Relaxed structures from a DFT study of Mn at the coincidence interface of Rh(111) with Ta-terminated WC-type TaN(0001)

They can include metastable forms and reference structures, such as a clean host or a free molecule. Learned potentials proposed many of the starting structures, and made any amorphous part.

A slab (MnN39Rh95Ta52, net moment 3 μB), relaxed in r2SCAN with the first 42 atoms held:
187
Lattice="10.7495 0 0 -5.3747 9.3093 0 0 0 34.85" pbc="T T F"
N 0.803 2.876 13.643
N 3.677 3.555 13.647
N -1.272 5.027 13.647
N 1.627 5.719 13.626
N 4.501 6.427 13.643
N -0.423 7.855 13.643
N 2.477 8.576 13.647
N 10.725 0.002 13.669
N 2.876 0.699 13.669
N 5.783 1.403 13.678
N 8.663 2.167 13.678
N 6.561 4.279 13.678
N -3.345 7.148 13.669
Ta 4.581 0.181 15.133
Ta 7.5 0.917 15.143
Ta -0.427 1.738 15.133
Ta 2.408 2.373 15.134
Ta 5.281 3.034 15.143
Ta 8.224 3.897 15.143
Ta 0.376 4.587 15.11
Ta 3.234 5.202 15.11
Ta 6.103 5.931 15.133
Ta -1.661 6.716 15.134
Ta 1.272 7.369 15.11
Ta 4.135 8.069 15.134
Ta -3.747 8.822 15.115
Rh 1.627 5.719 17.247
Rh 1.612 1.021 17.314
Rh 0.365 3.272 17.317
Rh 3.107 3.513 17.302
Rh -1.023 5.542 17.302
Rh 4.377 5.85 17.317
Rh 0.139 8.036 17.317
Rh -2.434 8.082 17.314
Rh 2.798 8.104 17.302
Rh 5.704 8.055 17.314
Rh 9.627 0.943 17.37
Rh 4.24 1.18 17.37
Rh 7.139 5.726 17.37
Rh 6.875 1.106 17.512
Rh 8.373 3.261 17.512
Rh 5.757 3.482 17.512
Ta 4.521 0.229 6.504
Ta 7.415 0.946 6.505
Ta -0.44 1.661 6.504
Ta 2.454 2.376 6.503
Ta 5.349 3.093 6.505
Ta 8.241 3.809 6.505
Ta 0.386 4.525 6.5
Ta 3.281 5.241 6.5
Ta 6.175 5.957 6.504
Ta -1.681 6.674 6.503
Ta 1.214 7.391 6.5
Ta 4.108 8.107 6.503
Ta -3.748 8.822 6.505
N 2.868 0.705 7.97
N 5.762 1.422 7.971
N 8.656 2.139 7.971
N 0.8 2.854 7.968
N 3.695 3.569 7.968
N 6.588 4.287 7.971
N -1.269 5.003 7.968
N 1.627 5.719 7.964
N 4.522 6.436 7.968
N -3.335 7.152 7.97
N -0.441 7.868 7.968
N 2.455 8.585 7.968
N 5.349 9.301 7.97
Ta 4.522 0.228 9.37
Ta 7.417 0.946 9.371
Ta -0.44 1.663 9.37
Ta 2.455 2.376 9.367
Ta 5.348 3.092 9.371
Ta 8.241 3.81 9.371
Ta 0.386 4.526 9.363
Ta 3.281 5.241 9.363
Ta 6.174 5.957 9.37
Ta -1.682 6.674 9.367
Ta 1.215 7.391 9.363
Ta 4.109 8.107 9.367
Ta -3.748 8.822 9.37
N 2.87 0.704 10.811
N 5.765 1.421 10.812
N 8.655 2.143 10.812
N 0.8 2.855 10.804
N 3.696 3.566 10.805
N 6.585 4.285 10.812
N -1.272 5.005 10.805
N 1.627 5.719 10.796
N 4.521 6.435 10.804
N -3.337 7.151 10.811
N -0.44 7.867 10.804
N 2.458 8.588 10.805
N 5.349 9.303 10.811
Ta -0.439 1.67 12.25
Ta 2.456 2.373 12.246
Ta 0.384 4.53 12.235
Ta 3.279 5.237 12.235
Ta -1.685 6.675 12.246
Ta 1.219 7.391 12.235
Ta 4.111 8.11 12.246
Ta 4.528 0.224 12.25
Ta 7.423 0.948 12.256
Ta 5.347 3.086 12.256
Ta 8.236 3.815 12.256
Ta 6.167 5.955 12.25
Ta -3.748 8.822 12.251
Rh 0.278 0.277 19.591
Rh 2.966 0.302 19.591
Rh 5.604 0.267 19.64
Rh 8.291 0.279 19.634
Rh -1.01 2.58 19.64
Rh 1.67 2.636 19.599
Rh 4.336 2.672 19.633
Rh -2.363 4.9 19.634
Rh 0.316 4.921 19.601
Rh 2.978 4.982 19.6
Rh 5.669 5.005 19.64
Rh -1.061 7.226 19.599
Rh -3.731 7.271 19.591
Rh 1.594 7.257 19.6
Rh 4.279 7.297 19.599
Rh 7.004 2.617 19.713
Rh 0.308 1.827 21.8
Rh 2.979 1.845 21.8
Rh 5.648 1.842 21.835
Rh 8.354 1.829 21.835
Rh -1.038 4.149 21.811
Rh 1.646 4.166 21.797
Rh 4.325 4.195 21.81
Rh 7.013 4.179 21.836
Rh -2.401 6.491 21.8
Rh 0.276 6.484 21.797
Rh 2.968 6.511 21.797
Rh 5.662 6.521 21.799
Rh -3.744 8.823 21.798
Rh -1.08 8.812 21.8
Rh 1.603 8.817 21.81
Rh 4.312 8.826 21.8
Rh 1.636 1.062 24.016
Rh 4.319 1.061 23.997
Rh 7.005 1.06 24.014
Rh 9.699 1.067 23.997
Rh 0.297 3.39 24.006
Rh 2.978 3.393 24.004
Rh 5.659 3.398 24.014
Rh 8.357 3.394 24.015
Rh -1.056 5.72 24.004
Rh 1.632 5.721 23.995
Rh 4.318 5.729 24.006
Rh 7.004 5.723 23.997
Rh -2.404 8.047 24.016
Rh 0.282 8.043 24.006
Rh 2.976 8.049 24.003
Rh 5.665 8.053 24.016
Rh 0.303 0.284 26.216
Rh 2.962 0.282 26.216
Rh 5.655 0.292 26.182
Rh 8.356 0.294 26.181
Rh -1.054 2.611 26.181
Rh 1.634 2.609 26.191
Rh 4.318 2.61 26.182
Rh 7.006 2.618 26.192
Rh 0.286 4.943 26.184
Rh 2.977 4.945 26.184
Rh 5.667 4.95 26.182
Rh -2.407 4.95 26.181
Rh -3.745 7.289 26.216
Rh -1.066 7.275 26.192
Rh 1.63 7.274 26.184
Rh 4.325 7.28 26.191
Rh 5.659 1.836 28.341
Rh 8.363 1.839 28.34
Rh 0.291 1.867 28.342
Rh 2.982 1.862 28.344
Rh -1.055 4.168 28.346
Rh 1.637 4.169 28.339
Rh 4.325 4.169 28.346
Rh 7.009 4.179 28.341
Rh -2.38 6.484 28.343
Rh 0.29 6.495 28.34
Rh 2.979 6.499 28.34
Rh 5.646 6.485 28.343
Rh -1.031 8.812 28.342
Rh 1.635 8.826 28.346
Rh 4.304 8.817 28.343
Mn -3.74 8.825 28.509

A slab (MnN39Rh96Ta52, net moment 4.7 μB), relaxed in r2SCAN with the first 42 atoms held:
188
Lattice="10.7495 0 0 -5.3747 9.3093 0 0 0 34.85" pbc="T T F"
N 0.803 2.876 13.643
N 3.677 3.555 13.647
N -1.272 5.027 13.647
N 1.627 5.719 13.626
N 4.501 6.427 13.643
N -0.423 7.855 13.643
N 2.477 8.576 13.647
N 10.725 0.002 13.669
N 2.876 0.699 13.669
N 5.783 1.403 13.678
N 8.663 2.167 13.678
N 6.561 4.279 13.678
N -3.345 7.148 13.669
Ta 4.581 0.181 15.133
Ta 7.5 0.917 15.143
Ta -0.427 1.738 15.133
Ta 2.408 2.373 15.134
Ta 5.281 3.034 15.143
Ta 8.224 3.897 15.143
Ta 0.376 4.587 15.11
Ta 3.234 5.202 15.11
Ta 6.103 5.931 15.133
Ta -1.661 6.716 15.134
Ta 1.272 7.369 15.11
Ta 4.135 8.069 15.134
Ta -3.747 8.822 15.115
Rh 1.627 5.719 17.247
Rh 1.612 1.021 17.314
Rh 0.365 3.272 17.317
Rh 3.107 3.513 17.302
Rh -1.023 5.542 17.302
Rh 4.377 5.85 17.317
Rh 0.139 8.036 17.317
Rh -2.434 8.082 17.314
Rh 2.798 8.104 17.302
Rh 5.704 8.055 17.314
Rh 9.627 0.943 17.37
Rh 4.24 1.18 17.37
Rh 7.139 5.726 17.37
Rh 6.875 1.106 17.512
Rh 8.373 3.261 17.512
Rh 5.757 3.482 17.512
Mn 2.042 4.045 4.374
Ta 4.525 0.229 6.503
Ta 7.415 0.946 6.503
Ta -0.447 1.655 6.491
Ta 2.464 2.345 6.517
Ta 5.358 3.09 6.492
Ta 8.24 3.807 6.504
Ta 0.354 4.533 6.514
Ta 3.304 5.265 6.514
Ta 6.173 5.96 6.501
Ta -1.681 6.671 6.5
Ta 1.211 7.4 6.487
Ta 4.107 8.109 6.501
Ta -3.745 8.823 6.502
N 2.871 0.69 7.972
N 5.765 1.423 7.966
N 8.655 2.136 7.966
N 0.793 2.847 7.96
N 3.705 3.567 7.96
N 6.591 4.285 7.965
N -1.283 5.008 7.97
N 1.624 5.729 7.956
N 4.534 6.446 7.97
N -3.335 7.152 7.967
N -0.44 7.872 7.962
N 2.453 8.587 7.963
N 5.345 9.299 7.964
Ta 4.523 0.229 9.371
Ta 7.417 0.947 9.372
Ta -0.44 1.663 9.368
Ta 2.454 2.378 9.369
Ta 5.348 3.092 9.369
Ta 8.241 3.81 9.373
Ta 0.387 4.526 9.365
Ta 3.28 5.24 9.365
Ta 6.175 5.957 9.371
Ta -1.682 6.675 9.368
Ta 1.215 7.391 9.361
Ta 4.108 8.108 9.369
Ta -3.748 8.822 9.371
N 2.87 0.704 10.811
N 5.765 1.421 10.812
N 8.656 2.142 10.812
N 0.8 2.855 10.803
N 3.696 3.566 10.804
N 6.585 4.284 10.811
N -1.272 5.005 10.805
N 1.627 5.72 10.795
N 4.521 6.436 10.804
N -3.337 7.151 10.809
N -0.439 7.868 10.803
N 2.457 8.588 10.804
N 5.348 9.303 10.809
Ta -0.439 1.67 12.25
Ta 2.456 2.373 12.246
Ta 0.384 4.53 12.235
Ta 3.279 5.237 12.235
Ta -1.685 6.675 12.246
Ta 1.219 7.391 12.235
Ta 4.111 8.11 12.246
Ta 4.528 0.224 12.25
Ta 7.423 0.948 12.256
Ta 5.348 3.086 12.255
Ta 8.236 3.814 12.256
Ta 6.167 5.955 12.25
Ta -3.748 8.823 12.251
Rh 0.28 0.279 19.591
Rh 2.969 0.304 19.591
Rh 5.607 0.268 19.642
Rh 8.294 0.28 19.634
Rh -1.007 2.582 19.639
Rh 1.673 2.639 19.599
Rh 4.337 2.673 19.634
Rh -2.36 4.902 19.634
Rh 0.319 4.923 19.601
Rh 2.981 4.984 19.6
Rh 5.671 5.006 19.64
Rh -1.058 7.228 19.602
Rh -3.728 7.272 19.591
Rh 1.596 7.259 19.602
Rh 4.282 7.299 19.6
Rh 7.006 2.618 19.703
Rh 0.308 1.829 21.801
Rh 2.983 1.846 21.803
Rh 5.653 1.845 21.83
Rh 8.355 1.832 21.829
Rh -1.036 4.15 21.812
Rh 1.649 4.167 21.798
Rh 4.33 4.195 21.811
Rh 7.016 4.179 21.829
Rh -2.398 6.49 21.803
Rh 0.279 6.486 21.799
Rh 2.971 6.512 21.799
Rh 5.667 6.521 21.801
Rh -3.742 8.825 21.792
Rh -1.076 8.816 21.804
Rh 1.607 8.82 21.813
Rh 4.314 8.829 21.802
Rh 1.64 1.067 24.012
Rh 4.319 1.061 24.011
Rh 7.009 1.064 24.013
Rh 9.707 1.067 24.01
Rh 0.301 3.395 24.006
Rh 2.983 3.397 24.004
Rh 5.665 3.399 24.013
Rh 8.36 3.396 24.013
Rh -1.05 5.72 24.005
Rh 1.636 5.723 23.997
Rh 4.32 5.73 24.007
Rh 7.008 5.73 24.011
Rh -2.397 8.047 24.012
Rh 0.288 8.043 24.008
Rh 2.978 8.051 24.005
Rh 5.667 8.054 24.011
Rh 0.294 0.294 26.194
Rh 2.979 0.291 26.194
Rh 5.666 0.291 26.188
Rh 8.356 0.293 26.187
Rh -1.05 2.62 26.187
Rh 1.639 2.62 26.189
Rh 4.322 2.619 26.187
Rh 7.01 2.621 26.187
Rh -2.397 4.949 26.187
Rh 0.293 4.947 26.187
Rh 2.979 4.949 26.186
Rh 5.665 4.949 26.188
Rh -3.741 7.276 26.194
Rh -1.054 7.273 26.19
Rh 1.634 7.274 26.187
Rh 4.322 7.278 26.189
Rh 0.297 1.846 28.344
Rh 2.986 1.843 28.346
Rh 5.672 1.843 28.342
Rh 8.359 1.845 28.341
Rh -1.047 4.171 28.341
Rh 1.642 4.172 28.34
Rh 4.328 4.172 28.341
Rh 7.013 4.172 28.341
Rh -2.393 6.498 28.345
Rh 0.296 6.497 28.34
Rh 2.982 6.5 28.34
Rh 5.668 6.5 28.345
Rh -3.735 8.827 28.349
Rh -1.047 8.824 28.345
Rh 1.639 8.826 28.341
Rh 4.326 8.829 28.345

A slab (MnN39Rh96Ta52, net moment 3.9 μB), relaxed in r2SCAN with the first 42 atoms held:
188
Lattice="10.7495 0 0 -5.3747 9.3093 0 0 0 34.85" pbc="T T F"
N 0.803 2.876 13.643
N 3.677 3.555 13.647
N -1.272 5.027 13.647
N 1.627 5.719 13.626
N 4.501 6.427 13.643
N -0.423 7.855 13.643
N 2.477 8.576 13.647
N 10.725 0.002 13.669
N 2.876 0.699 13.669
N 5.783 1.403 13.678
N 8.663 2.167 13.678
N 6.561 4.279 13.678
N -3.345 7.148 13.669
Ta 4.581 0.181 15.133
Ta 7.5 0.917 15.143
Ta -0.427 1.738 15.133
Ta 2.408 2.373 15.134
Ta 5.281 3.034 15.143
Ta 8.224 3.897 15.143
Ta 0.376 4.587 15.11
Ta 3.234 5.202 15.11
Ta 6.103 5.931 15.133
Ta -1.661 6.716 15.134
Ta 1.272 7.369 15.11
Ta 4.135 8.069 15.134
Ta -3.747 8.822 15.115
Rh 1.627 5.719 17.247
Rh 1.612 1.021 17.314
Rh 0.365 3.272 17.317
Rh 3.107 3.513 17.302
Rh -1.023 5.542 17.302
Rh 4.377 5.85 17.317
Rh 0.139 8.036 17.317
Rh -2.434 8.082 17.314
Rh 2.798 8.104 17.302
Rh 5.704 8.055 17.314
Rh 9.627 0.943 17.37
Rh 4.24 1.18 17.37
Rh 7.139 5.726 17.37
Rh 6.875 1.106 17.512
Rh 8.373 3.261 17.512
Rh 5.757 3.482 17.512
Ta 4.521 0.229 6.504
Ta 7.415 0.946 6.505
Ta -0.44 1.661 6.504
Ta 2.454 2.376 6.503
Ta 5.349 3.093 6.505
Ta 8.241 3.809 6.505
Ta 0.386 4.525 6.5
Ta 3.281 5.241 6.5
Ta 6.175 5.957 6.504
Ta -1.681 6.674 6.503
Ta 1.214 7.391 6.5
Ta 4.108 8.107 6.503
Ta -3.748 8.822 6.505
N 2.868 0.705 7.97
N 5.762 1.422 7.971
N 8.656 2.139 7.971
N 0.8 2.854 7.968
N 3.695 3.569 7.968
N 6.588 4.287 7.971
N -1.269 5.003 7.968
N 1.627 5.719 7.964
N 4.522 6.436 7.968
N -3.335 7.152 7.97
N -0.441 7.868 7.968
N 2.455 8.585 7.968
N 5.349 9.301 7.97
Ta 4.522 0.228 9.37
Ta 7.417 0.946 9.371
Ta -0.44 1.663 9.37
Ta 2.455 2.376 9.367
Ta 5.348 3.092 9.371
Ta 8.241 3.81 9.371
Ta 0.386 4.526 9.363
Ta 3.281 5.241 9.363
Ta 6.174 5.957 9.37
Ta -1.682 6.674 9.367
Ta 1.215 7.391 9.363
Ta 4.109 8.107 9.367
Ta -3.748 8.822 9.37
N 2.87 0.704 10.811
N 5.765 1.421 10.812
N 8.655 2.143 10.812
N 0.8 2.855 10.804
N 3.696 3.566 10.805
N 6.585 4.285 10.812
N -1.272 5.005 10.805
N 1.627 5.719 10.796
N 4.521 6.435 10.804
N -3.337 7.151 10.811
N -0.44 7.867 10.804
N 2.458 8.588 10.805
N 5.349 9.303 10.81
Ta -0.439 1.67 12.25
Ta 2.456 2.373 12.246
Ta 0.384 4.53 12.235
Ta 3.279 5.237 12.235
Ta -1.685 6.675 12.246
Ta 1.219 7.391 12.235
Ta 4.111 8.11 12.246
Ta 4.528 0.224 12.25
Ta 7.423 0.948 12.256
Ta 5.347 3.086 12.256
Ta 8.236 3.815 12.256
Ta 6.167 5.955 12.25
Ta -3.748 8.822 12.251
Rh 0.277 0.277 19.592
Rh 2.967 0.302 19.591
Rh 5.606 0.266 19.64
Rh 8.293 0.278 19.636
Rh -1.01 2.581 19.64
Rh 1.67 2.637 19.599
Rh 4.335 2.672 19.633
Rh -2.363 4.901 19.634
Rh 0.316 4.921 19.601
Rh 2.978 4.984 19.601
Rh 5.669 5.005 19.64
Rh -1.06 7.226 19.6
Rh -3.73 7.271 19.592
Rh 1.595 7.258 19.604
Rh 4.279 7.298 19.603
Rh 7.005 2.617 19.703
Rh 0.307 1.829 21.801
Rh 2.981 1.845 21.802
Rh 5.649 1.845 21.829
Rh 8.353 1.834 21.83
Rh -1.039 4.149 21.813
Rh 1.646 4.164 21.798
Rh 4.328 4.192 21.811
Rh 7.014 4.177 21.83
Rh -2.401 6.489 21.803
Rh 0.274 6.482 21.799
Rh 2.969 6.508 21.801
Rh 5.667 6.517 21.802
Rh -3.743 8.824 21.791
Rh -1.08 8.815 21.802
Rh 1.603 8.82 21.814
Rh 4.313 8.828 21.805
Rh 1.635 1.063 24.012
Rh 4.317 1.058 24.011
Rh 7.006 1.056 24.006
Rh 9.703 1.059 24.005
Rh 0.297 3.393 24.006
Rh 2.979 3.397 24.005
Rh 5.662 3.397 24.013
Rh 8.356 3.391 24.013
Rh -1.052 5.719 24.005
Rh 1.637 5.724 23.991
Rh 4.311 5.732 24.001
Rh 7.002 5.729 24.011
Rh -2.401 8.045 24.012
Rh 0.29 8.043 24.001
Rh 2.974 8.049 24.008
Rh 5.658 8.054 24.006
Rh 0.29 0.291 26.198
Rh 2.974 0.286 26.192
Rh 5.661 0.288 26.192
Rh 8.351 0.296 26.198
Rh -1.058 2.618 26.184
Rh 1.633 2.618 26.188
Rh 4.319 2.617 26.185
Rh 7.01 2.618 26.184
Rh -2.401 4.947 26.199
Rh 0.286 4.947 26.183
Rh 2.975 4.946 26.191
Rh 5.664 4.949 26.185
Rh -3.746 7.269 26.191
Rh -1.057 7.266 26.186
Rh 1.625 7.269 26.197
Rh 4.322 7.272 26.2
Rh 0.295 1.838 28.348
Rh 2.982 1.841 28.34
Rh 5.665 1.835 28.344
Rh 1.643 4.17 28.343
Rh 4.318 4.172 28.344
Rh 2.978 6.498 28.346
Rh -1.047 8.826 28.348
Rh 1.635 8.823 28.346
Rh 8.354 1.841 28.355
Rh -1.004 4.141 28.363
Rh 6.962 4.142 28.364
Rh 0.292 6.495 28.353
Rh 5.663 6.498 28.357
Rh -2.397 6.551 28.369
Rh -3.744 8.828 28.352
Rh 4.321 8.825 28.351
Mn -2.396 4.937 30.286

A slab (MnN39Rh96Ta52, net moment 3.7 μB), relaxed in r2SCAN with the first 42 atoms held:
188
Lattice="10.7495 0 0 -5.3747 9.3093 0 0 0 34.85" pbc="T T F"
N 0.803 2.876 13.643
N 3.677 3.555 13.647
N -1.272 5.027 13.647
N 1.627 5.719 13.626
N 4.501 6.427 13.643
N -0.423 7.855 13.643
N 2.477 8.576 13.647
N 10.725 0.002 13.669
N 2.876 0.699 13.669
N 5.783 1.403 13.678
N 8.663 2.167 13.678
N 6.561 4.279 13.678
N -3.345 7.148 13.669
Ta 4.581 0.181 15.133
Ta 7.5 0.917 15.143
Ta -0.427 1.738 15.133
Ta 2.408 2.373 15.134
Ta 5.281 3.034 15.143
Ta 8.224 3.897 15.143
Ta 0.376 4.587 15.11
Ta 3.234 5.202 15.11
Ta 6.103 5.931 15.133
Ta -1.661 6.716 15.134
Ta 1.272 7.369 15.11
Ta 4.135 8.069 15.134
Ta -3.747 8.822 15.115
Rh 1.627 5.719 17.247
Rh 1.612 1.021 17.314
Rh 0.365 3.272 17.317
Rh 3.107 3.513 17.302
Rh -1.023 5.542 17.302
Rh 4.377 5.85 17.317
Rh 0.139 8.036 17.317
Rh -2.434 8.082 17.314
Rh 2.798 8.104 17.302
Rh 5.704 8.055 17.314
Rh 9.627 0.943 17.37
Rh 4.24 1.18 17.37
Rh 7.139 5.726 17.37
Rh 6.875 1.106 17.512
Rh 8.373 3.261 17.512
Rh 5.757 3.482 17.512
Ta 4.521 0.229 6.504
Ta 7.415 0.946 6.505
Ta -0.44 1.661 6.504
Ta 2.454 2.377 6.503
Ta 5.349 3.093 6.505
Ta 8.241 3.809 6.505
Ta 0.386 4.525 6.5
Ta 3.281 5.241 6.5
Ta 6.175 5.957 6.504
Ta -1.681 6.674 6.503
Ta 1.214 7.391 6.5
Ta 4.108 8.107 6.503
Ta -3.748 8.822 6.505
N 2.868 0.705 7.97
N 5.762 1.422 7.971
N 8.656 2.139 7.971
N 0.8 2.854 7.968
N 3.695 3.569 7.968
N 6.588 4.287 7.971
N -1.269 5.003 7.968
N 1.627 5.719 7.964
N 4.522 6.436 7.968
N -3.335 7.152 7.97
N -0.441 7.868 7.968
N 2.455 8.585 7.968
N 5.349 9.301 7.97
Ta 4.522 0.228 9.37
Ta 7.417 0.946 9.371
Ta -0.44 1.663 9.37
Ta 2.455 2.376 9.367
Ta 5.348 3.092 9.371
Ta 8.241 3.81 9.371
Ta 0.386 4.526 9.363
Ta 3.281 5.241 9.363
Ta 6.174 5.958 9.37
Ta -1.682 6.674 9.367
Ta 1.215 7.391 9.363
Ta 4.109 8.107 9.367
Ta -3.748 8.822 9.37
N 2.87 0.704 10.811
N 5.765 1.421 10.812
N 8.655 2.143 10.812
N 0.8 2.855 10.804
N 3.696 3.566 10.805
N 6.585 4.285 10.812
N -1.272 5.005 10.805
N 1.627 5.719 10.796
N 4.521 6.435 10.804
N -3.337 7.151 10.811
N -0.44 7.867 10.804
N 2.458 8.588 10.805
N 5.349 9.303 10.811
Ta -0.439 1.67 12.25
Ta 2.456 2.373 12.246
Ta 0.384 4.53 12.235
Ta 3.279 5.237 12.235
Ta -1.685 6.675 12.246
Ta 1.219 7.391 12.235
Ta 4.111 8.11 12.246
Ta 4.528 0.224 12.25
Ta 7.423 0.948 12.256
Ta 5.347 3.086 12.256
Ta 8.236 3.815 12.256
Ta 6.167 5.955 12.25
Ta -3.748 8.822 12.251
Rh 0.277 0.278 19.593
Rh 2.966 0.303 19.591
Rh 5.604 0.267 19.64
Rh 8.292 0.279 19.634
Rh -1.01 2.581 19.64
Rh 1.67 2.636 19.601
Rh 4.335 2.673 19.635
Rh -2.364 4.901 19.634
Rh 0.317 4.921 19.601
Rh 2.979 4.982 19.603
Rh 5.668 5.004 19.642
Rh -1.061 7.226 19.6
Rh -3.731 7.27 19.591
Rh 1.593 7.257 19.601
Rh 4.279 7.297 19.601
Rh 7.004 2.618 19.704
Rh 0.303 1.826 21.803
Rh 2.978 1.84 21.802
Rh 5.651 1.839 21.83
Rh 8.353 1.829 21.831
Rh -1.04 4.148 21.812
Rh 1.642 4.166 21.799
Rh 4.326 4.193 21.813
Rh 7.016 4.177 21.83
Rh -2.401 6.489 21.803
Rh 0.275 6.485 21.799
Rh 2.966 6.514 21.798
Rh 5.665 6.522 21.802
Rh -3.745 8.823 21.79
Rh -1.079 8.813 21.802
Rh 1.603 8.818 21.811
Rh 4.311 8.828 21.804
Rh 1.638 1.066 24.011
Rh 4.314 1.06 24.011
Rh 7.002 1.063 24.012
Rh 9.703 1.065 24.016
Rh 0.3 3.394 24.005
Rh 2.984 3.398 23.992
Rh 5.655 3.401 24.002
Rh 8.353 3.395 24.012
Rh -1.055 5.718 24.007
Rh 1.633 5.72 23.997
Rh 4.316 5.721 23.995
Rh 7.004 5.728 24.011
Rh -2.402 8.046 24.013
Rh 0.285 8.042 24.008
Rh 2.973 8.046 24.004
Rh 5.663 8.049 24.011
Rh 0.286 0.293 26.198
Rh 2.969 0.287 26.2
Rh 5.665 0.288 26.193
Rh 8.354 0.291 26.191
Rh -1.054 2.614 26.191
Rh 1.637 2.618 26.18
Rh 4.317 2.615 26.191
Rh 7.003 2.619 26.179
Rh -2.398 4.943 26.193
Rh 0.285 4.94 26.193
Rh 2.973 4.946 26.191
Rh 5.661 4.947 26.192
Rh -3.747 7.278 26.2
Rh -1.059 7.27 26.19
Rh 1.631 7.276 26.192
Rh 4.317 7.271 26.181
Rh 2.983 1.843 28.347
Rh 5.664 1.843 28.343
Rh 1.64 4.17 28.342
Rh 4.322 4.17 28.342
Rh 7.005 4.17 28.343
Rh -2.398 6.496 28.346
Rh 0.29 6.495 28.341
Rh 2.978 6.494 28.342
Rh 5.662 6.494 28.347
Rh -1.052 8.82 28.345
Rh 0.327 1.863 28.372
Rh 8.319 1.862 28.37
Rh -1.053 4.17 28.359
Rh -3.739 8.824 28.367
Rh 1.633 8.823 28.358
Rh 4.322 8.785 28.375
Mn 9.698 1.074 30.313
